Relaxed structures: Pna21 MgSiN2(010) on Pcca BiGaO3(001)

1 cell of MgSiN2(010) on 1 of BiGaO3(001), with [001] along [010]; the film is strained by +3.4% and +2.9% in the plane and −2.2% along its normal. The learned potential PET-MAD placed the film on the substrate, for up to three pairs of terminations. DFT then relaxed up to 6 Å on each side of the interface, with the rest of the substrate held and the rest of the film rigid, and the same atoms of each slab alone.

The interface (8 Bi, 8 Ga, 12 Mg, 24 N, 24 O and 12 Si atoms), relaxed in r2SCAN+rVV10:
88
Lattice="5.1431 0 0 0 5.4134 0 0 0 51.2" pbc="T T F"
O 3.397 3.028 6.571
Bi 4.869 4.145 7.581
Ga 2.709 2.04 7.912
O 0.915 2.176 8.228
O 3.631 0.543 8.5
O 3.619 3.261 9.197
O 0.881 4.848 9.692
Bi 5.062 1.34 9.999
Ga 2.452 4.161 10.341
O 1.88 2.678 11.355
O 3.313 5.403 11.415
Ga 2.572 1.353 12.468
Bi 0 4.06 12.733
O 1.187 0.512 13.354
O 3.956 2.194 13.354
O 1.187 3.219 14.362
O 3.956 4.901 14.362
Bi 0 1.353 14.983
Ga 2.572 4.06 15.248
O 1.854 0 16.327
O 3.289 2.707 16.327
Ga 2.572 1.353 17.407
Bi 0 4.06 17.672
O 3.956 0.512 18.293
O 1.187 2.194 18.293
O 3.956 3.219 19.3
O 1.187 4.901 19.3
Bi 0 1.353 19.922
Ga 2.572 4.06 20.187
O 3.289 0.101 21.115
O 1.86 2.83 21.43
Ga 2.735 1.388 22.346
Bi 0.339 3.943 22.776
O 4.36 1.982 22.968
O 1.627 0.346 23.393
O 1.691 3.128 24.185
Bi 0.304 1.3 24.92
O 4.514 4.36 25.18
Ga 2.653 4.256 25.411
O 2.281 0.703 25.919
N 2.138 3.335 26.993
Mg 0.023 3.641 27.09
Si 2.689 1.707 27.235
N 4.419 1.67 27.364
N 1.849 1.019 28.579
Si 0.092 0.968 28.729
Mg 2.6 4.5 28.697
N 4.756 4.672 28.89
N 4.767 1.956 30.123
Mg 2.616 1.817 30.332
Si 0.081 3.662 30.285
N 1.834 3.757 30.479
N 4.407 4.313 31.685
Mg 0.043 0.835 31.859
Si 2.654 4.41 31.872
N 2.191 0.7 32.062
N 2.191 3.408 33.263
Si 2.657 1.705 33.449
Mg 0.035 3.544 33.468
N 4.411 1.601 33.631
N 1.839 1.057 34.848
Si 0.084 0.954 35.029
Mg 2.609 4.529 35.01
N 4.761 4.664 35.214
N 4.762 1.958 36.416
Mg 2.609 1.822 36.62
Si 0.085 3.661 36.601
N 1.841 3.763 36.781
N 4.412 4.309 38
Mg 0.036 0.836 38.162
Si 2.658 4.411 38.181
N 2.191 0.7 38.366
N 2.191 3.408 39.568
Si 2.657 1.705 39.753
Mg 0.035 3.544 39.772
N 4.408 1.606 39.936
N 1.837 1.07 41.156
Si 0.085 0.962 41.335
Mg 2.594 4.538 41.268
N 4.768 4.662 41.496
N 4.759 1.957 42.73
Si 0.05 3.657 42.902
Mg 2.616 1.869 42.989
N 1.807 3.744 43.089
N 4.349 4.36 44.237
Si 2.712 4.716 44.158
Mg 0.113 0.795 44.455
N 2.124 0.75 44.629

The strained slab of Pna21 MgSiN2(010) alone (12 Mg, 24 N and 12 Si atoms), relaxed in r2SCAN+rVV10:
48
Lattice="5.1431 0 0 0 5.4134 0 0 0 30.72" pbc="T T F"
N 2.122 3.448 6.547
Mg 0.108 3.503 6.712
N 4.354 1.649 6.932
Si 2.716 2.001 7.018
N 1.809 1.022 8.081
Mg 2.617 4.563 8.183
Si 0.052 0.942 8.267
N 4.754 4.655 8.442
N 4.77 1.945 9.675
Si 0.086 3.658 9.835
Mg 2.597 1.821 9.9
N 1.841 3.767 10.013
N 4.411 4.304 11.235
Mg 0.04 0.825 11.409
Si 2.656 4.404 11.415
N 2.191 0.695 11.608
N 2.191 3.403 12.81
Si 2.658 1.7 12.995
Mg 0.035 3.538 13.014
N 4.412 1.596 13.177
N 1.839 1.052 14.394
Si 0.085 0.948 14.576
Mg 2.609 4.524 14.557
N 4.762 4.659 14.76
N 4.762 1.952 15.963
Si 0.086 3.656 16.147
Mg 2.61 1.816 16.167
N 1.841 3.758 16.327
N 4.413 4.304 17.546
Mg 0.037 0.831 17.708
Si 2.659 4.405 17.727
N 2.191 0.695 17.913
N 2.191 3.403 19.114
Si 2.658 1.7 19.3
Mg 0.035 3.538 19.319
N 4.408 1.601 19.483
N 1.838 1.065 20.702
Mg 2.595 4.533 20.814
Si 0.086 0.957 20.882
N 4.768 4.656 21.042
N 4.759 1.952 22.276
Si 0.051 3.652 22.449
Mg 2.617 1.864 22.535
N 1.808 3.739 22.635
Si 2.712 4.71 23.704
N 4.35 4.355 23.784
Mg 0.114 0.79 24.001
N 2.124 0.745 24.175

The interface (8 Bi, 8 Ga, 12 Mg, 24 N, 24 O and 12 Si atoms), relaxed in r2SCAN+rVV10:
88
Lattice="5.1431 0 0 0 5.4134 0 0 0 51.2" pbc="T T F"
O 3.397 3.028 6.612
Bi 4.869 4.145 7.622
Ga 2.709 2.04 7.953
O 0.915 2.176 8.269
O 3.631 0.543 8.541
O 3.619 3.261 9.238
O 0.881 4.848 9.733
Bi 5.062 1.34 10.04
Ga 2.452 4.161 10.382
O 1.88 2.678 11.396
O 3.313 5.403 11.456
Ga 2.572 1.353 12.508
Bi 0 4.06 12.774
O 1.187 0.512 13.395
O 3.956 2.194 13.395
O 1.187 3.219 14.403
O 3.956 4.901 14.403
Bi 0 1.353 15.024
Ga 2.572 4.06 15.289
O 1.854 0 16.368
O 3.289 2.707 16.368
Ga 2.572 1.353 17.448
Bi 0 4.06 17.713
O 3.956 0.512 18.334
O 1.187 2.194 18.334
O 3.956 3.219 19.341
O 1.187 4.901 19.341
Bi 0 1.353 19.963
Ga 2.572 4.06 20.228
O 3.27 0.156 21.09
O 1.851 2.884 21.54
Ga 2.783 1.407 22.375
O 4.376 2.193 22.824
Bi 0.411 4.07 22.81
O 1.954 0.282 23.578
O 1.478 3.296 24.451
Bi 0.028 1.436 25.026
Ga 2.494 4.649 25.335
O 4.347 4.629 25.29
O 2.018 1.053 25.994
N 4.376 1.994 27.04
Mg 5.075 3.9 27.043
Si 2.676 1.989 27.217
N 2.108 3.73 27.219
N 2.144 1.031 28.586
Mg 0.011 1.167 28.726
Si 2.598 4.734 28.669
N 4.348 4.636 28.852
N 1.779 4.057 30.049
Si 0.023 3.974 30.249
Mg 2.575 2.143 30.286
N 4.706 2.279 30.468
N 4.713 4.977 31.642
Si 0.029 1.27 31.841
Mg 2.547 4.839 31.843
N 1.783 1.366 32.024
N 4.353 1.91 33.241
Si 2.599 2.014 33.423
Mg 5.123 3.851 33.403
N 2.132 3.716 33.607
N 2.133 1.01 34.81
Mg 5.124 1.146 35.014
Si 2.6 4.72 34.994
N 4.355 4.618 35.174
N 1.784 4.072 36.393
Mg 2.551 2.131 36.555
Si 0.03 3.97 36.574
N 4.705 2.267 36.759
N 4.705 4.973 37.961
Si 0.029 1.263 38.146
Mg 2.549 4.837 38.165
N 1.783 1.366 38.328
N 4.353 1.91 39.546
Si 2.599 2.014 39.727
Mg 5.123 3.851 39.708
N 2.135 3.718 39.912
N 2.143 1.016 41.119
Mg 5.12 1.135 41.284
Si 2.602 4.719 41.299
N 4.359 4.598 41.466
N 1.789 4.076 42.711
Mg 2.59 2.158 42.91
Si 0.037 3.982 42.895
N 4.687 2.286 43.09
Si 0.26 1.127 44.15
N 4.656 5.02 44.196
Mg 2.631 4.963 44.433
N 1.811 1.348 44.594

The strained slab of Pna21 MgSiN2(010) alone (12 Mg, 24 N and 12 Si atoms), relaxed in r2SCAN+rVV10:
48
Lattice="5.1431 0 0 0 5.4134 0 0 0 30.72" pbc="T T F"
N 4.383 1.94 6.536
Mg 0.058 3.742 6.707
N 2.082 3.674 6.95
Si 2.833 2.155 6.992
N 2.115 0.993 8.048
Mg 0.018 1.128 8.219
Si 2.609 4.712 8.249
N 4.363 4.621 8.431
N 1.793 4.096 9.678
Si 0.034 3.976 9.84
Mg 2.55 2.145 9.857
N 4.717 2.264 10.021
N 4.704 4.973 11.229
Si 0.025 1.264 11.411
Mg 2.558 4.847 11.444
N 1.781 1.367 11.599
N 4.352 1.911 12.816
Si 2.597 2.014 12.997
Mg 5.122 3.852 12.978
N 2.131 3.717 13.182
N 2.131 1.01 14.384
Mg 5.122 1.147 14.588
Si 2.598 4.721 14.569
N 4.353 4.619 14.749
N 1.782 4.072 15.968
Mg 2.549 2.132 16.13
Si 0.028 3.971 16.149
N 4.704 2.268 16.334
N 4.704 4.973 17.536
Si 0.027 1.264 17.721
Mg 2.548 4.838 17.74
N 1.781 1.367 17.903
N 4.352 1.911 19.121
Si 2.597 2.014 19.302
Mg 5.122 3.852 19.283
N 2.133 3.719 19.487
N 2.141 1.017 20.694
Mg 5.118 1.136 20.859
Si 2.601 4.72 20.874
N 4.358 4.599 21.041
N 1.787 4.077 22.285
Mg 2.588 2.159 22.485
Si 0.035 3.982 22.469
N 4.686 2.287 22.665
Si 0.258 1.128 23.724
N 4.654 5.021 23.77
Mg 2.629 4.963 24.008
N 1.81 1.349 24.169
